Relaxed structures from a DFT study of the aqueous cleavage of the Si-O bond of Si(NH2)(OH)2-OSiH3 (a cluster model of silicon oxynitride) by water (helped by H3PO4); 3 further explicit waters

They can include metastable forms and fragments. Learned potentials proposed many of the starting structures.

The reactants' complex (18 H, 1 N, 11 O, 1 P and 2 Si atoms, singlet), relaxed in B3LYP-D4 in a continuum of water:
33
pbc="F F F"
N 0.36 -0.014 1.73
Si -0.047 -1.479 0.732
O -1.503 -1.979 1.219
O 0.041 -1.039 -0.815
O 1.075 -2.56 1.104
Si 2.573 -3.24 0.924
O -3.326 -0.275 0.221
O -0.744 2.532 -0.663
P -1.336 1.95 -2.032
O -1.731 0.493 -1.802
O -0.058 2.021 -2.984
O -2.395 2.828 -2.609
O -1.962 1.669 1.545
O 2.581 1.304 0.618
O 1.946 0.533 -1.971
H 1.204 0.497 1.36
H 0.562 -0.257 2.708
H -2.287 -1.454 0.897
H -0.687 -0.441 -1.231
H 2.969 -3.181 -0.501
H 3.54 -2.484 1.753
H 2.489 -4.643 1.382
H -2.9 0.024 -0.626
H -4.255 -0.465 0.022
H -1.24 2.263 0.16
H -0.43 0.667 1.755
H 0.722 1.487 -2.662
H -2.376 2.278 2.175
H -2.666 1.054 1.229
H 3.421 0.91 0.898
H 2.496 1.077 -0.337
H 1.389 -0.2 -1.617
H 2.577 0.124 -2.582

The products' complex (18 H, 1 N, 11 O, 1 P and 2 Si atoms, singlet), relaxed in B3LYP-D4 in a continuum of water:
33
pbc="F F F"
N 3.492 -0.806 1.215
Si 1.981 -0.434 0.25
O 0.931 -1.503 0.843
O 2.49 -0.637 -1.258
O -1.6 -1.217 0
Si -2.492 -2.433 -0.708
O 0.671 -0.536 -3.123
O -1.735 3.035 -2.522
P -1.076 2.24 -1.449
O -1.723 2.658 -0.049
O -1.107 0.725 -1.579
O 0.462 2.699 -1.364
O -1.927 -0.394 2.625
O -0.413 1.73 2.103
O 1.606 1.11 0.564
H -1.438 -0.388 -0.574
H 4.287 -0.212 0.939
H -0.024 -1.464 0.563
H 1.835 -0.594 -2.028
H -1.802 -2.948 -1.915
H -3.833 -1.929 -1.09
H -2.615 -3.505 0.305
H 0.91 0.021 -3.88
H 0.988 2.16 -0.724
H 3.36 -0.664 2.226
H 3.805 -1.781 1.097
H -0.945 0.947 2.424
H -1.875 -0.745 1.706
H -1.515 -1.075 3.178
H -0.302 2.328 2.857
H -0.037 -0.032 -2.636
H 0.895 1.329 1.242
H -1.255 2.315 0.763

An intermediate (18 H, 1 N, 11 O, 1 P and 2 Si atoms, singlet), relaxed in B3LYP-D4 in a continuum of water:
33
pbc="F F F"
N 0.396 -2.566 1.694
Si -0.367 -1.316 0.379
O -0.598 -0.278 1.672
O 1.1 -1.378 -0.382
O -1.513 -2.478 0.07
Si -2.879 -2.511 -0.852
O 1.64 0.382 -2.449
O -0.606 1.795 -2.264
P -1.332 1.307 -1.044
O -1.104 -0.219 -0.818
O -2.898 1.454 -1.384
O -1.048 2.042 0.261
O 3.015 2.065 -0.849
O 1.313 2.605 0.988
O 1.64 0.785 2.795
H -3.485 1.159 -0.667
H 1.222 -2.183 2.162
H -0.912 0.612 1.396
H 1.227 -0.798 -1.167
H -3.517 -3.828 -0.609
H -3.83 -1.443 -0.456
H -2.573 -2.391 -2.297
H 0.796 0.908 -2.525
H 0.353 2.399 0.648
H 0.685 -3.444 1.254
H -0.276 -2.809 2.427
H 1.497 1.942 1.743
H 3.272 2.854 -1.352
H 2.593 1.454 -1.509
H 1.981 2.402 0.232
H 1.887 0.112 -3.346
H 1.495 1.081 3.707
H 0.824 0.286 2.542

An intermediate (18 H, 1 N, 11 O, 1 P and 2 Si atoms, singlet), relaxed in B3LYP-D4 in a continuum of water:
33
pbc="F F F"
N 1.381 -2.63 0.619
Si 0.565 -0.876 0.659
O -0.629 -1.452 -0.333
O 1.945 -0.269 -0.003
O 0.372 -1.017 2.283
Si 0.437 -0.357 3.782
O -0.194 0.848 0.741
O 0.498 1.163 -3.62
P 0.499 2.283 -2.493
O 0.561 3.609 -3.166
O 1.851 2.013 -1.626
O -0.6 2.028 -1.485
O -2.65 0.2 -1.082
O -2.661 0.911 1.73
O 0.208 -1.379 -2.991
H 0.758 -3.35 0.996
H 2.24 -2.663 1.177
H -1.399 -0.864 -0.559
H 1.931 0.609 -0.435
H 1.49 -1.045 4.567
H -0.874 -0.549 4.447
H 0.746 1.091 3.709
H -1.088 0.893 1.186
H -0.307 1.351 -0.143
H 0.394 0.208 -3.314
H 1.635 -2.923 -0.33
H 2.675 2.156 -2.121
H -2.031 0.898 -1.396
H -2.917 0.508 -0.194
H -2.94 1.74 2.151
H -2.885 0.213 2.366
H -0.065 -1.501 -2.053
H 1.054 -1.846 -3.071

An intermediate (18 H, 1 N, 11 O, 1 P and 2 Si atoms, singlet), relaxed in B3LYP-D4 in a continuum of water:
33
pbc="F F F"
N 2.214 1.39 0.336
Si 0.919 0.224 1.308
O 1.976 0.1 2.584
O -0.13 1.542 1.139
O -0.276 -0.732 2.116
Si -0.261 -1.663 3.472
O 1.042 -0.779 -0.03
O -0.81 2.229 -1.307
P -1.046 1.052 -2.329
O 0.241 0.147 -2.331
O -2.258 0.196 -1.825
O -1.316 1.588 -3.683
O 0.686 2.611 -5.283
O -0.375 -3.08 -0.241
O -2.311 -1.165 0.379
H 1.849 1.681 -0.577
H 3.103 0.914 0.15
H 2.846 0.521 2.544
H -0.965 1.425 1.618
H -1.569 -2.363 3.528
H -0.107 -0.843 4.699
H 0.821 -2.677 3.43
H -1.664 -0.938 1.095
H -0.013 2.228 -4.704
H -0.573 1.984 -0.358
H 0.562 -0.225 -1.445
H 2.434 2.251 0.845
H 1.326 1.893 -5.397
H -0.267 -3.744 0.457
H -1.238 -2.654 -0.057
H 0.566 -1.649 0.011
H -2.217 -0.289 -0.932
H -3.189 -1.173 0.79

An intermediate (18 H, 1 N, 11 O, 1 P and 2 Si atoms, singlet), relaxed in B3LYP-D4 in a continuum of water:
33
pbc="F F F"
N 3.225 -1.153 0.602
Si 1.283 -1.154 0.519
O 1.162 -2.565 1.378
O 1.399 -1.133 -1.116
O -0.589 -1.169 0.506
Si -1.633 -2.394 1.018
O -0.715 -0.581 -2.755
O -1.487 3.071 -1.705
P -1.071 2.236 -0.542
O -1.495 2.972 0.808
O -1.617 0.812 -0.499
O 0.527 2.186 -0.53
O -0.406 1.926 -4.005
O -0.817 1.253 2.796
O 1.284 0.318 1.295
H -1.042 -0.274 0.1
H 3.606 -0.314 0.152
H 1.954 -3.07 1.61
H 0.605 -0.983 -1.691
H -1.336 -3.647 0.297
H -2.979 -1.899 0.654
H -1.539 -2.573 2.48
H -1.241 -0.175 -2.034
H 0.913 1.567 0.144
H 3.584 -1.154 1.563
H 3.651 -1.954 0.122
H -0.557 1.629 3.652
H -1.02 2.044 -4.745
H -0.827 2.398 -3.246
H -1.524 0.619 3.001
H -0.509 0.199 -3.319
H 0.52 0.547 1.878
H -1.311 2.414 1.612
